Relaxed structures: Cu(111) on TiO2(110) (rutile structure)

The metal film is strained to fit the substrate, and the learned potential PET-MAD placed it. DFT then relaxed the substrate's upper half and the film's two nearest planes, with the rest of the film rigid.

The substrate's slab alone (48 O and 24 Ti atoms), relaxed in r2SCAN+rVV10:
72
Lattice="-6.4818 0 0 0 -11.8073 0 0 0 28.0273" pbc="T T F"
O -3.239 -11.798 5.5
O -3.239 -8.846 5.5
O -3.239 -5.894 5.5
O -3.239 -2.942 5.5
O -5.279 -10.323 6.556
Ti -3.239 -10.316 6.58
O -1.199 -10.323 6.554
O -5.279 -7.372 6.556
Ti -3.239 -7.364 6.58
O -1.199 -7.371 6.554
O -5.279 -4.42 6.556
Ti -3.239 -4.412 6.58
O -1.199 -4.42 6.554
O -5.279 -1.468 6.556
Ti -3.239 -1.46 6.58
O -1.199 -1.468 6.554
Ti -6.48 -11.805 6.844
Ti -6.48 -8.854 6.844
Ti -6.48 -5.902 6.844
Ti -6.48 -2.95 6.844
O -3.239 -11.806 8.021
O -3.239 -8.854 8.021
O -3.239 -5.902 8.021
O -3.239 -2.95 8.021
O 0 -11.806 8.69
O 0 -8.854 8.69
O 0 -5.902 8.69
O 0 -2.95 8.69
O -4.509 -10.331 9.963
O -1.972 -10.331 9.963
Ti 0 -10.331 9.963
Ti -3.241 -8.856 9.963
O -4.509 -7.38 9.963
O -1.972 -7.38 9.963
Ti 0 -7.38 9.963
Ti -3.241 -5.904 9.963
O -4.509 -4.428 9.963
O -1.972 -4.428 9.963
Ti 0 -4.428 9.963
Ti -3.241 -2.952 9.963
O -4.509 -1.476 9.963
O -1.972 -1.476 9.963
Ti 0 -1.476 9.963
Ti -3.241 0 9.963
O 0 -11.806 11.236
O 0 -8.854 11.236
O 0 -5.902 11.236
O 0 -2.95 11.236
O -3.24 -8.861 11.905
O -3.24 -5.909 11.905
O -3.24 -2.957 11.905
O -3.24 -0.005 11.905
Ti -6.481 -11.803 13.083
Ti -6.481 -8.852 13.083
Ti -6.481 -5.9 13.083
Ti -6.481 -2.948 13.083
Ti -3.24 -10.313 13.347
Ti -3.24 -7.361 13.347
Ti -3.24 -4.409 13.347
Ti -3.24 -1.457 13.347
O -5.279 -10.328 13.37
O -1.2 -10.328 13.371
O -5.279 -7.376 13.37
O -1.2 -7.376 13.371
O -5.279 -4.425 13.37
O -1.2 -4.425 13.371
O -5.279 -1.473 13.37
O -1.2 -1.473 13.371
O -3.24 -11.801 14.428
O -3.24 -8.849 14.428
O -3.24 -5.897 14.428
O -3.24 -2.945 14.428

The strained film alone (56 Cu atoms), relaxed in r2SCAN+rVV10:
56
Lattice="-6.4818 0 0 0 -11.8073 0 0 0 28.0273" pbc="T T F"
Cu -0.099 -11.623 16.727
Cu -4.266 -10.78 16.727
Cu -1.951 -9.936 16.727
Cu -6.118 -9.093 16.727
Cu -3.803 -8.25 16.727
Cu -1.488 -7.406 16.727
Cu -5.655 -6.563 16.727
Cu -3.34 -5.719 16.727
Cu -1.025 -4.876 16.727
Cu -5.192 -4.033 16.727
Cu -2.877 -3.189 16.727
Cu -0.562 -2.346 16.727
Cu -4.729 -1.503 16.727
Cu -2.414 -0.659 16.727
Cu -1.538 -11.31 18.766
Cu -5.705 -10.467 18.766
Cu -3.39 -9.623 18.766
Cu -1.075 -8.78 18.766
Cu -5.242 -7.937 18.766
Cu -2.927 -7.093 18.766
Cu -0.613 -6.25 18.766
Cu -4.779 -5.406 18.766
Cu -2.464 -4.563 18.766
Cu -0.15 -3.72 18.766
Cu -4.316 -2.876 18.766
Cu -2.001 -2.033 18.766
Cu -6.168 -1.19 18.766
Cu -3.853 -0.346 18.766
Cu -2.973 -10.996 20.818
Cu -0.658 -10.153 20.818
Cu -4.825 -9.309 20.818
Cu -2.51 -8.466 20.818
Cu -0.195 -7.623 20.818
Cu -4.362 -6.779 20.818
Cu -2.047 -5.936 20.818
Cu -6.214 -5.093 20.818
Cu -3.899 -4.249 20.818
Cu -1.584 -3.406 20.818
Cu -5.751 -2.562 20.818
Cu -3.436 -1.719 20.818
Cu -1.121 -0.876 20.818
Cu -5.288 -0.032 20.818
Cu -0.195 -11.559 22.874
Cu -4.362 -10.715 22.874
Cu -2.047 -9.872 22.874
Cu -6.214 -9.028 22.874
Cu -3.899 -8.185 22.874
Cu -1.584 -7.342 22.874
Cu -5.751 -6.498 22.874
Cu -3.436 -5.655 22.874
Cu -1.121 -4.812 22.874
Cu -5.288 -3.968 22.874
Cu -2.973 -3.125 22.874
Cu -0.658 -2.281 22.874
Cu -4.825 -1.438 22.874
Cu -2.51 -0.595 22.874
